Relaxed structures: amorphous Zr48Si22Ti18Hf12 oxide

A learned potential made each cell by melting and quenching, and DFT then relaxed it at 0 K.

A cell of the glass, with its volume free (Hf4O66Si7Ti6Zr16), relaxed in r2SCAN+rVV10:
99
Lattice="10.5695 0 0 0 10.5695 0 0 0 10.5695" pbc="T T T"
O 7.505 2.487 0.234
Zr 9.608 3.02 0.247
O 10.018 9.121 0.404
O 3.367 0.239 0.455
O 8.787 4.852 0.461
Zr 9.539 6.908 0.473
O 7.573 7.451 0.5
Ti 2.078 6.651 0.593
O 4.636 4.473 1.001
O 2.431 8.237 1.108
O 5.25 8.375 1.091
O 9.34 1.058 1.183
Hf 6.691 4.142 1.189
Zr 2.094 1.736 1.425
O 7.286 9.867 1.563
O 0.528 3.294 1.699
O 0.502 6.23 1.667
O 5.708 2.324 1.999
Zr 3.787 9.406 2.08
O 1.286 0.042 2.234
Zr 7.454 1.233 2.264
O 2.788 5.718 2.302
Si 3.869 4.531 2.397
Zr 9.947 9.927 2.385
O 7.231 5.727 2.525
Zr 6.964 7.943 2.539
O 9.14 7.928 2.482
O 8.174 3.347 2.624
O 2.895 3.253 2.738
O 3.51 0.769 2.985
Hf 0.992 4.763 3.05
O 5.038 4.347 3.494
Si 8.132 4.721 3.542
O 5.484 9.216 3.459
O 8.671 0.332 3.694
O 9.615 5.382 3.7
Zr 4.739 2.178 3.833
O 3.019 8.811 3.868
O 0.28 9.137 4.057
O 6.476 1.241 4.176
O 0.607 1.463 4.338
Zr 10.024 7.418 4.518
Zr 1.95 10.516 4.522
O 1.317 6.549 4.634
O 5.637 6.955 4.629
O 7.958 7.954 4.577
O 1.054 3.982 4.844
O 7.321 4.528 4.88
Ti 4.556 8.9 5.063
O 3.459 5.238 5.324
Si 1.235 2.513 5.394
Ti 7.935 0.858 5.478
O 2.779 1.94 5.46
Zr 5.463 5.005 5.596
Si 6.802 7.592 5.631
O 5.134 2.998 5.722
O 4.116 10.545 5.663
Si 2.436 6.357 5.804
O 8.74 2.402 5.856
O 3.446 7.646 6.243
O 6.052 8.841 6.291
O 1.257 10.031 6.31
O 9.058 10.27 6.34
O 10.185 7.903 6.509
O 7.158 6.381 6.606
O 9.828 5.03 6.834
O 6.584 1.063 6.947
O 0.604 2.428 6.91
Si 10.404 9.497 6.858
Zr 4.415 1.68 7.018
Ti 9.356 3.336 7.303
O 1.826 6.144 7.332
O 5.044 5.382 7.698
O 3.163 3.346 7.814
O 7.722 3.789 8.057
Ti 0.153 5.86 8.21
Zr 4.028 7.212 8.253
O 3.02 0.819 8.434
Hf 7.216 5.8 8.525
O 10.516 9.78 8.459
Zr 1.625 2.447 8.722
Zr 7.143 1.6 8.823
O 5.324 2.498 8.784
O 9.268 1.935 8.893
O 9.04 6.56 8.934
O 5.99 7.56 8.869
O 0.208 4.088 9.059
O 3.439 8.89 9.085
Zr 4.278 4.144 9.421
O 5.405 10.545 9.42
O 7.981 10.335 9.496
Si 3.766 10.409 9.499
O 3.336 6.053 9.786
O 0.75 6.8 9.835
Ti 9.839 0.006 9.891
O 6.231 4.853 9.948
Hf 6.571 8.997 10.216
O 0.764 1.371 10.3
O 2.755 3.032 10.39

A cell of the glass, with its volume free (Hf4O68Si8Ti6Zr16), relaxed in r2SCAN+rVV10:
102
Lattice="10.7029 0 0 0 10.7029 0 0 0 10.7029" pbc="T T T"
Si 7.383 8.59 0.336
O 4.629 2.769 0.485
Zr 4.495 6.928 0.55
O 8.451 7.366 0.541
O 1.822 4.474 0.579
O 1.933 7.318 0.57
Zr 2.135 9.377 0.622
O 6.151 5.551 0.709
O 0.075 8.967 0.739
O 3.707 0.124 0.873
O 0.068 2.05 0.96
Hf 6.653 3.575 0.962
O 8.078 9.896 1.1
O 7.762 1.868 1.211
O 6.149 8.09 1.288
Zr 10.418 4.102 1.476
O 10.584 6.123 1.587
O 8.267 4.502 1.898
Si 7.551 0.503 2.041
O 2.482 2.099 1.95
O 3.723 5.867 2.037
O 3.452 8.492 1.994
Zr 3.484 3.801 2.063
Zr 7.571 6.357 2.295
O 0.982 10.535 2.393
O 6.018 0.3 2.456
Zr 1.798 6.622 2.549
O 5.554 3.587 2.636
Hf 9.927 9.395 2.561
Ti 0.989 1.605 2.691
Ti 4.543 9.868 2.749
O 1.626 4.577 2.981
O 8.693 7.824 3.097
O 8.687 0.316 3.213
O 10.264 3.038 3.256
O 0.623 8.038 3.388
O 6.092 6.291 3.806
O 3.377 10.55 3.885
O 5.337 8.756 3.959
O 3.649 3.639 4.134
O 8.525 5.561 4.297
O 1.665 1.915 4.447
O 7.223 2.716 4.402
O 3.33 7.094 4.43
Ti 5.464 3.211 4.529
Si 4.972 7.299 4.512
O 9.768 9.373 4.693
Zr 8.989 3.47 4.781
Zr 9.859 7.26 4.808
O 0.825 5.98 4.875
Zr 1.822 4.038 4.98
O 4.812 1.633 5.401
Ti 8.67 10.612 5.438
Hf 2.689 0.519 5.597
O 6.842 10.516 5.553
Ti 7.09 5.839 5.717
O 9.247 1.631 5.805
O 5.651 4.492 5.812
O 0.112 3.591 5.994
O 5.447 7.001 6.053
Zr 2.104 7.116 6.132
O 8.159 7.343 6.143
O 0.672 0.343 6.173
Si 5.746 0.683 6.354
O 2.817 5.17 6.402
O 8.249 4.507 6.493
O 0.21 7.815 6.601
O 2.325 9.292 6.588
Ti 0.066 2 6.948
O 2.322 2.151 6.915
O 4.522 10.509 6.993
O 9.029 9.844 7.097
O 6.518 1.519 7.502
Zr 4.631 5.408 7.563
O 3.505 7.256 7.681
Hf 0.435 9.666 7.669
O 4.401 3.456 8.028
O 6.608 5.752 7.97
O 9.547 2.908 8.109
Zr 8.355 8.084 8.068
Si 3.031 2.675 8.292
Zr 3.666 9.126 8.295
Zr 8.302 4.55 8.532
O 0.272 0.905 8.595
O 1.915 3.683 8.871
O 9.102 6.337 8.864
Si 6.833 1.528 9.086
O 9.998 8.661 9.065
O 1.047 6.074 9.21
O 1.883 9.499 9.204
O 3.234 1.417 9.326
O 8.21 0.783 9.416
O 7.029 8.712 9.462
O 6.977 3.126 9.556
O 3.706 5.571 9.703
Si 2.125 5.027 9.784
O 5.66 0.769 9.915
Zr 9.776 1.892 9.902
O 4.118 8.567 10.113
O 9.5 3.966 10.347
Zr 10.512 7.144 10.42
Si 4.268 1.289 10.599

A cell of the glass, with its volume free (Hf4O66Si7Ti6Zr16), relaxed in r2SCAN+rVV10:
99
Lattice="10.7327 0 0 0 10.7327 0 0 0 10.7327" pbc="T T T"
O 9.859 0.537 0.226
O 4.924 4.113 0.154
Zr 0.327 6.453 0.288
O 3.142 0.716 0.367
O 2.425 6.911 0.435
Si 8.517 10.33 0.499
O 6.442 8.789 0.631
O 3.951 8.973 0.679
Si 5.2 5.466 0.969
Hf 4.247 2.326 1.132
O 2.47 3.252 1.094
O 9.166 6.619 1.089
O 10.61 2.756 1.427
O 5.474 0.462 1.528
O 6.686 5.895 1.49
O 6.335 2.839 1.612
Zr 2.182 9.917 1.59
Si 1.205 3.577 1.997
O 1.037 5.221 2.009
O 8.476 9.844 2.043
O 4.215 5.437 2.248
O 1.27 8.113 2.458
Zr 5.399 9.256 2.465
O 1.228 0.542 2.566
O 8.526 1.542 2.626
Ti 6.779 1.487 2.807
Zr 2.558 6.382 2.875
O 3.618 10.353 3.068
O 4.067 2.448 3.216
Zr 7.928 6.223 3.161
Hf 10.391 1.498 3.432
O 6.826 8.074 3.355
O 1.179 3.003 3.526
O 3.875 7.897 3.557
O 9.389 4.988 3.733
O 6.502 10.491 3.659
Ti 8.119 9.482 3.811
O 9.153 7.77 3.969
O 10.077 10.211 4.096
O 6.551 5.261 4.205
Zr 2.73 1.099 4.315
Hf 0.294 8.389 4.314
O 6.572 2.363 4.435
Zr 5.063 3.966 4.398
O 3.273 5.22 4.598
O 1.311 6.593 4.776
O 2.056 9.44 4.921
O 9.319 2.297 5.005
Si 3.483 8.676 4.974
O 0.86 1.119 5.253
O 8.189 10.564 5.537
Zr 9.578 4.308 5.567
O 4.727 9.369 5.702
Si 2.514 6.028 5.813
O 3.66 1.414 5.933
Ti 7.7 1.961 5.963
O 3.335 7.425 6.102
O 10.38 8.6 6.239
O 4.881 3.723 6.276
Zr 10.271 0.058 6.36
O 7.855 3.702 6.488
O 8.838 5.998 6.539
O 7.274 8.499 6.523
O 0.119 3.638 6.941
O 6.337 1.04 6.985
Ti 8.824 7.777 7.099
O 2.197 5.335 7.196
O 8.807 1.152 7.387
O 5.647 6.371 7.378
Zr 5.08 8.236 7.376
Ti 7.497 10.325 7.378
Zr 4.676 2.166 7.594
Zr 7.128 5.216 7.836
O 9.083 9.534 8.056
O 0.751 10.515 8.052
O 6.243 3.424 8.4
Zr 1.307 3.935 8.4
O 3.968 0.171 8.543
O 2.838 2.59 8.477
O 6.219 9.508 8.57
O 8.061 7.112 8.678
O 3.706 8.125 8.918
Zr 2.191 0.704 9.235
O 0.208 7.627 9.307
Ti 10.57 9.334 9.368
O 0.623 2.192 9.637
O 0.42 4.927 9.911
O 7.279 5.153 9.888
O 5.249 1.806 9.993
O 8.809 2.893 10.227
Zr 5.352 10.503 10.226
Hf 6.843 3.156 10.295
O 7.365 0.418 10.449
Si 3.677 7.648 10.437
O 9.025 8.95 10.497
O 1.291 9.814 10.461
O 4.97 6.671 10.622
Si 10.12 2.137 10.683
Zr 7.587 7.19 10.657

A cell of the glass, with its volume free (Hf4O66Si7Ti6Zr16), relaxed in r2SCAN+rVV10:
99
Lattice="10.7944 0 0 0 10.7944 0 0 0 10.7944" pbc="T T T"
O 10.324 4.073 0.056
O 6.899 0.752 0.248
O 2.11 9.169 0.315
O 10.063 8.862 0.383
Zr 8.902 10.604 0.545
O 7.538 4.023 0.606
Ti 4.234 2.946 0.74
Zr 3.934 8.173 0.678
O 3.014 1.668 0.935
Zr 9.032 5.451 0.86
Ti 0.652 7.879 0.915
O 4.897 9.954 0.914
O 0.309 0.575 1.094
Zr 1.47 4.969 1.168
O 5.083 6.68 1.322
O 2.433 6.874 1.578
O 8.864 1.743 1.652
O 3.661 4.422 1.748
O 5.576 2.296 1.825
O 10.554 6.286 1.947
O 7.778 9.87 1.999
Hf 6.203 0.257 2.118
O 0.53 3.529 2.349
Ti 10.494 1.81 2.401
Si 4.745 5.516 2.406
Zr 7.387 3.278 2.639
O 6.04 4.75 2.843
O 8.581 5.028 2.804
O 3.625 8.502 2.903
O 1.09 8.428 2.965
Si 2.41 7.234 3.265
O 1.524 5.633 3.448
O 1.961 0.913 3.515
O 4.687 0.041 3.553
O 7.081 1.221 3.716
O 3.843 6.073 3.653
O 9.383 2.94 3.801
O 10.224 0.555 3.86
Zr 10.33 4.904 3.891
Si 4.15 9.417 4.145
Hf 1.007 10.098 4.264
O 3.782 3.225 4.574
Zr 3.43 1.317 4.832
O 6.804 3.362 4.803
Hf 2.607 4.701 4.897
O 2.436 7.519 4.911
O 5.365 8.747 4.936
O 0.842 3.588 5.108
O 2.972 9.969 5.118
Si 6.785 1.775 5.208
Zr 10.162 2.052 5.445
O 0.029 6.399 5.475
O 6.017 6.32 5.617
O 9.123 4.643 5.772
O 0.805 0.632 5.933
O 5.379 1.413 5.917
O 0.63 8.804 5.983
O 8.138 1.561 6.129
Si 1.385 7.192 6.1
Zr 7.089 4.796 6.182
Si 5.65 7.779 6.182
O 2.314 5.735 6.555
O 2.95 1.547 6.905
O 6.823 8.355 7.124
O 4.331 7.701 7.182
Zr 9.97 5.834 7.307
O 9.492 10.218 7.36
O 10.376 2.072 7.515
O 6.183 3.691 7.564
Ti 1.315 1.105 7.676
O 1.007 7.215 7.745
Ti 10.785 9.071 7.716
O 8.015 5.711 7.839
Zr 4.604 2.338 7.995
O 3.431 3.95 7.97
Zr 8.388 0.913 8.168
O 9.486 7.736 8.182
O 6.385 1.013 8.332
O 0.24 4.519 8.343
O 1.25 10.256 8.567
Zr 2.165 5.304 8.733
Si 4.64 7.272 8.712
O 5.834 6.213 8.826
O 8.478 3.204 8.866
Hf 7.612 7.764 8.856
O 3.939 0.748 9.375
O 1.22 1.937 9.395
Ti 10.255 2.95 9.39
Zr 6.892 4.446 9.47
O 7.796 9.717 9.519
O 3.346 6.887 9.575
O 5.254 8.518 9.602
O 9.528 1.136 9.8
Zr 5.71 10.574 9.797
O 5.214 3.275 9.961
O 7.929 6.388 10.323
O 2.391 4.202 10.399
O 0.799 6.474 10.497
Zr 1.95 0.411 10.64

A cell of the glass, with its volume free (Hf4O68Si8Ti6Zr16), relaxed in r2SCAN+rVV10:
102
Lattice="11.0232 0 0 0 11.0232 0 0 0 11.0232" pbc="T T T"
O 10.719 7.252 0.038
O 5.898 1.535 0.079
O 2.206 7.426 0.309
O 8.053 7.787 0.448
O 4.769 7.187 0.497
O 3.194 1.228 0.587
O 4.984 4.529 0.551
O 3.367 9.84 0.701
O 0.552 0.742 0.85
Si 6.583 4.875 0.815
O 6.996 10.185 0.794
O 7.401 3.524 1.157
Zr 5.155 10.926 1.158
Ti 3.712 8.249 1.458
Si 1.939 1.328 1.622
O 1.006 5.262 1.618
Hf 8.698 2.123 1.675
O 10.267 3.281 1.8
Zr 0.671 7.265 1.945
O 1.837 2.849 2.123
O 6.735 5.888 2.084
O 0.221 9.229 2.071
Si 0.213 10.796 2.191
Si 0.617 3.9 2.349
Ti 7.928 7.532 2.326
O 9.527 6.669 2.492
O 5.061 9.134 2.521
O 9.842 0.466 2.645
O 4.788 0.914 2.822
O 2.682 7.555 2.818
O 1.629 0.324 2.901
O 8.382 9.086 2.984
O 7.537 1.311 3.097
O 0.327 4.184 3.943
O 0.623 6.94 4.03
O 6.516 7.555 3.961
Si 5.553 8.898 4.087
Zr 8.527 10.749 4.135
O 8.212 4.797 4.2
Zr 6.392 5.497 4.344
Zr 5.844 1.352 4.417
Zr 9.927 5.798 4.364
O 5.451 3.487 4.482
O 4.099 5.577 4.467
O 6.408 10.212 4.508
Zr 2.524 7.161 4.849
O 2.772 3.112 5.048
O 4.251 8.629 5.015
Si 4.056 4.089 5.155
O 10.172 10.5 5.191
O 7.684 1.109 5.611
O 9.165 7.282 5.559
Hf 0.836 3.549 5.835
O 10.065 2.653 5.927
O 1.84 8.874 5.919
O 4.687 1.209 6.017
O 1.92 5.468 5.952
O 1.318 1.485 6.227
O 6.385 5.616 6.297
Hf 0.743 10.561 6.33
O 10.421 5.167 6.386
Ti 8.663 2.074 6.789
O 4.219 4.083 6.825
O 3.474 7.097 6.868
Zr 3.185 1.846 7.022
Ti 9.541 6.567 7.122
Ti 3.546 8.983 7.054
Ti 2.95 5.487 7.54
O 5.283 9.375 7.491
O 2.779 10.786 7.486
O 1.766 3.698 7.719
O 7.684 3.326 7.769
O 10.929 10.32 8.022
Zr 6.395 4.981 8.158
O 8.147 6.16 8.244
O 9.135 1.249 8.352
O 6.624 0.489 8.462
O 10.417 7.363 8.532
O 2.861 8.702 8.824
Si 6.009 10.051 8.762
O 4.519 5.698 8.864
O 3.494 1.663 9.043
O 1.905 6.019 9.063
O 5.747 3.293 9.238
O 7.144 9.063 9.388
Zr 7.359 1.967 9.491
O 0.674 1.928 9.585
Zr 0.923 3.833 9.576
Hf 10.441 0.331 9.72
Zr 0.99 8.038 9.659
Zr 2.905 10.704 9.671
O 10.157 4.677 9.892
O 4.891 10.318 9.921
Zr 9.141 6.329 10.108
O 1.083 9.991 10.19
O 7.228 5.407 10.422
O 9.369 9.86 10.537
Zr 4.358 2.743 10.573
O 2.662 4.002 10.614
Zr 3.535 5.916 10.591
O 8.86 1.474 10.841
Si 7.901 9.311 10.828

A cell of the glass, with its volume free (Hf4O66Si7Ti6Zr16), relaxed in r2SCAN+rVV10:
99
Lattice="10.6802 0 0 0 10.6802 0 0 0 10.6802" pbc="T T T"
Si 3.635 10.098 0.23
O 9.819 8.696 0.353
Zr 10.621 6.998 0.559
O 2.067 10.103 0.688
O 0.573 2.582 0.905
Zr 6.304 6.756 0.879
Zr 8.502 4.557 1.002
O 6.899 8.621 1
Si 3.173 5.817 1.127
O 7.713 0.287 1.297
O 2.461 4.324 1.396
O 8.502 6.614 1.518
O 4.558 9.689 1.496
Zr 9.395 1.371 1.551
O 10.542 5.011 1.648
O 2.001 6.902 1.582
Si 0.912 3.836 1.876
O 6.615 4.848 1.983
O 4.495 6.254 1.95
O 2.821 1.576 2.14
O 0.033 0.084 2.323
O 8.513 3.033 2.393
Ti 1.76 10.618 2.423
Zr 6.255 10.076 2.516
O 10.634 7.586 2.817
Si 1.557 7.518 3.139
O 6.06 1.267 3.24
Ti 8.794 7.166 3.35
O 2.172 8.999 3.309
O 0.994 3.331 3.412
O 6.752 7.007 3.402
Ti 5.673 5.309 3.512
O 8.22 9.221 3.495
O 8.924 1.024 3.903
Zr 3.113 2.483 3.936
O 4.142 4.209 3.852
O 9.199 5.609 4.049
Hf 7.38 2.439 4.201
O 1.671 0.88 4.312
O 2.014 6.47 4.26
O 5.384 9.41 4.41
Si 9.009 10.208 4.517
O 6.762 4.383 4.682
O 4.827 6.447 4.925
O 10.532 9.71 4.986
O 8.938 3.239 5.306
Zr 0.234 3.021 5.366
O 8.427 7.514 5.426
Zr 6.343 7.743 5.374
Si 1.041 0.017 5.531
O 4.001 1.55 5.51
O 2.22 3.589 5.556
Zr 3.184 5.42 5.561
Zr 8.487 5.183 5.943
O 6.597 1.804 6.041
Zr 4.284 10.166 5.961
O 8.36 10.196 5.999
O 2.227 9.868 6.24
O 0.373 1.221 6.436
O 10.579 4.57 6.568
O 6.677 6.377 6.915
O 0.501 7.441 6.949
O 6.237 9.228 6.89
O 4.379 4.393 7.008
O 3.97 8.406 7.159
Zr 9.378 8.455 7.221
Hf 4.929 2.457 7.267
Hf 7.145 0.383 7.509
O 2.503 6.091 7.454
O 9.131 6.368 7.541
O 4.84 0.438 7.627
O 8.87 1.933 7.93
O 7.841 4.351 7.941
Zr 2.029 8.319 7.972
O 0.409 9.596 8.057
Zr 0.331 5.7 8.277
O 8.737 10.137 8.388
Zr 10.465 0.759 8.582
O 6.493 2.191 8.613
Ti 7.469 6.279 8.615
Ti 5.275 8.828 8.63
Ti 3.304 4.806 8.699
Si 7.929 2.968 8.773
O 8.243 7.925 8.989
O 1.552 1.403 9.138
O 3.911 3.074 9.059
O 1.646 4.258 9.129
O 6.418 10.073 9.326
O 5.801 7.302 9.433
O 1.171 7.211 9.531
O 3.634 9.092 9.597
O 9.8 5.608 9.959
O 8.441 3.047 10.309
O 7.116 5.416 10.27
O 3.654 5.773 10.268
O 9.664 0.576 10.4
Hf 8.228 9.647 10.399
O 4.011 0.914 10.46
Zr 2.578 2.25 10.494
